Relaxed crystal structures

Zr8C7Te2 (P-3m1), relaxed in r2SCAN:
{"group": "P-3m1", "cell": {"a": 3.384, "c": 26.944}, "sites": [["C", "1a", 0, 0, 0], ["Zr", "2d", "1/3", "2/3", 0.0496], ["C", "2d", "1/3", "2/3", 0.8997], ["Zr", "2c", 0, 0, 0.1489], ["C", "2d", "1/3", "2/3", 0.2009], ["Zr", "2d", "1/3", "2/3", 0.7522], ["C", "2c", 0, 0, 0.3025], ["Zr", "2d", "1/3", "2/3", 0.3462], ["Te", "2d", "1/3", "2/3", 0.572]]}

Zr6C5As2 (P-3m1), relaxed in r2SCAN:
{"group": "P-3m1", "cell": {"a": 3.384, "c": 19.341}, "sites": [["C", "1a", 0, 0, 0], ["Zr", "2d", "1/3", "2/3", 0.0688], ["C", "2d", "1/3", "2/3", 0.8596], ["Zr", "2c", 0, 0, 0.2063], ["C", "2d", "1/3", "2/3", 0.2819], ["Zr", "2d", "1/3", "2/3", 0.6568], ["As", "2c", 0, 0, 0.4414]]}

Zr6C5As2 (R-3m), relaxed in r2SCAN:
{"group": "R-3m", "cell": {"a": 3.357, "c": 58.098}, "sites": [["C", "3a", 0, 0, 0], ["Zr", "6c", 0, 0, 0.3103], ["C", "6c", 0, 0, 0.3802], ["Zr", "6c", 0, 0, 0.0689], ["C", "6c", 0, 0, 0.2391], ["Zr", "6c", 0, 0, 0.4479], ["As", "6c", 0, 0, 0.1506]]}

Zr8C7Sb2 (P-3m1), relaxed in r2SCAN:
{"group": "P-3m1", "cell": {"a": 3.346, "c": 27.574}, "sites": [["C", "1a", 0, 0, 0], ["Zr", "2d", "1/3", "2/3", 0.0489], ["C", "2d", "1/3", "2/3", 0.9015], ["Zr", "2c", 0, 0, 0.1467], ["C", "2d", "1/3", "2/3", 0.1973], ["Zr", "2d", "1/3", "2/3", 0.7562], ["C", "2c", 0, 0, 0.2974], ["Zr", "2d", "1/3", "2/3", 0.3402], ["Sb", "2d", "1/3", "2/3", 0.5716]]}

Zr8C7Sb2 (P-3m1), relaxed in PBEsol:
{"group": "P-3m1", "cell": {"a": 3.314, "c": 26.992}, "sites": [["C", "1a", 0, 0, 0], ["Zr", "2d", "1/3", "2/3", 0.0496], ["C", "2d", "1/3", "2/3", 0.9004], ["Zr", "2c", 0, 0, 0.1486], ["C", "2d", "1/3", "2/3", 0.1995], ["Zr", "2d", "1/3", "2/3", 0.7529], ["C", "2c", 0, 0, 0.3008], ["Zr", "2d", "1/3", "2/3", 0.3445], ["Sb", "2d", "1/3", "2/3", 0.5658]]}

Zr8Ge2C7 (P-3m1), relaxed in r2SCAN:
{"group": "P-3m1", "cell": {"a": 3.381, "c": 24.127}, "sites": [["C", "1a", 0, 0, 0], ["Zr", "2d", "1/3", "2/3", 0.0557], ["C", "2d", "1/3", "2/3", 0.8881], ["Zr", "2c", 0, 0, 0.1669], ["C", "2d", "1/3", "2/3", 0.2241], ["Zr", "2d", "1/3", "2/3", 0.7225], ["C", "2c", 0, 0, 0.3376], ["Zr", "2d", "1/3", "2/3", 0.3867], ["Ge", "2d", "1/3", "2/3", 0.5293]]}

Zr8Si2C7 (P-3m1), relaxed in r2SCAN:
{"group": "P-3m1", "cell": {"a": 3.38, "c": 23.779}, "sites": [["C", "1a", 0, 0, 0], ["Zr", "2d", "1/3", "2/3", 0.0566], ["C", "2d", "1/3", "2/3", 0.8865], ["Zr", "2c", 0, 0, 0.1695], ["C", "2d", "1/3", "2/3", 0.2272], ["Zr", "2d", "1/3", "2/3", 0.7181], ["C", "2c", 0, 0, 0.3419], ["Zr", "2d", "1/3", "2/3", 0.3931], ["Si", "2d", "1/3", "2/3", 0.5248]]}

Zr8Si2C7 (R-3m), relaxed in r2SCAN:
{"group": "R-3m", "cell": {"a": 3.35, "c": 74.039}, "sites": [["C", "3a", 0, 0, 0], ["Zr", "6c", 0, 0, 0.3515], ["C", "6c", 0, 0, 0.7033], ["Zr", "6c", 0, 0, 0.0544], ["C", "6c", 0, 0, 0.4068], ["Zr", "6c", 0, 0, 0.7572], ["C", "6c", 0, 0, 0.1108], ["Zr", "6c", 0, 0, 0.4595], ["Si", "6c", 0, 0, 0.8233]]}

Zr8Ge2C7 (R-3m), relaxed in r2SCAN:
{"group": "R-3m", "cell": {"a": 3.336, "c": 75.882}, "sites": [["C", "3a", 0, 0, 0], ["Zr", "6c", 0, 0, 0.3511], ["C", "6c", 0, 0, 0.7025], ["Zr", "6c", 0, 0, 0.0533], ["C", "6c", 0, 0, 0.4051], ["Zr", "6c", 0, 0, 0.7553], ["C", "6c", 0, 0, 0.1083], ["Zr", "6c", 0, 0, 0.4569], ["Ge", "6c", 0, 0, 0.82]]}

Zr8C7As2 (P-3m1), relaxed in r2SCAN:
{"group": "P-3m1", "cell": {"a": 3.327, "c": 26.762}, "sites": [["C", "1a", 0, 0, 0], ["Zr", "2d", "1/3", "2/3", 0.0506], ["C", "2d", "1/3", "2/3", 0.8982], ["Zr", "2c", 0, 0, 0.1516], ["C", "2d", "1/3", "2/3", 0.2038], ["Zr", "2d", "1/3", "2/3", 0.7478], ["C", "2c", 0, 0, 0.307], ["Zr", "2d", "1/3", "2/3", 0.3523], ["As", "2d", "1/3", "2/3", 0.5671]]}

Zr19C16As4 (R-3m), relaxed in r2SCAN:
{"group": "R-3m", "cell": {"a": 3.374, "c": 169.012}, "sites": [["Zr", "3a", 0, 0, 0], ["C", "6c", 0, 0, 0.6747], ["Zr", "6c", 0, 0, 0.3491], ["C", "6c", 0, 0, 0.0241], ["Zr", "6c", 0, 0, 0.6982], ["C", "6c", 0, 0, 0.3736], ["Zr", "6c", 0, 0, 0.0473], ["As", "6c", 0, 0, 0.7254], ["Zr", "6c", 0, 0, 0.0703], ["C", "6c", 0, 0, 0.4106], ["Zr", "6c", 0, 0, 0.7526], ["C", "6c", 0, 0, 0.0935], ["Zr", "6c", 0, 0, 0.435], ["C", "6c", 0, 0, 0.7762], ["Zr", "6c", 0, 0, 0.1175], ["C", "6c", 0, 0, 0.4589], ["Zr", "6c", 0, 0, 0.7998], ["C", "6c", 0, 0, 0.1418], ["Zr", "6c", 0, 0, 0.4821], ["As", "6c", 0, 0, 0.8278]]}

Zr19C16As4 (C2/m), relaxed in r2SCAN:
{"group": "C2/m", "cell": {"a": 5.92, "b": 3.406, "c": 55.482, "beta": 90.82}, "sites": [["Zr", "2a", 0, 0, 0], ["C", "4i", 0.6699, 0, 0.0245], ["Zr", "4i", 0.3397, 0, 0.0474], ["C", "4i", 0.0097, 0, 0.0737], ["Zr", "4i", 0.6793, 0, 0.0948], ["As", "4i", 0.3509, 0, 0.1294], ["Zr", "4i", 0.6885, 0, 0.1641], ["C", "4i", 0.0246, 0, 0.1853], ["Zr", "4i", 0.3616, 0, 0.2112], ["C", "4i", 0.698, 0, 0.2347], ["Zr", "4i", 0.0344, 0, 0.2582], ["C", "4i", 0.3715, 0, 0.2842], ["Zr", "4i", 0.7075, 0, 0.3054], ["As", "4i", 0.0452, 0, 0.3401], ["Zr", "4i", 0.717, 0, 0.3747], ["C", "4i", 0.387, 0, 0.396], ["Zr", "4i", 0.0549, 0, 0.4216], ["C", "4i", 0.73, 0, 0.4457], ["Zr", "4i", 0.3873, 0, 0.4682], ["C", "4i", 0.0852, 0, 0.4929]]}

Zr4C3As (P63/mmc), relaxed in r2SCAN:
{"group": "P6_3/mmc", "cell": {"a": 3.414, "c": 23.365}, "sites": [["C", "2a", 0, 0, 0], ["Zr", "4f", "1/3", "2/3", 0.0558], ["C", "4f", "2/3", "1/3", 0.1174], ["Zr", "4e", 0, 0, 0.1678], ["As", "2c", "1/3", "2/3", 0.25]]}
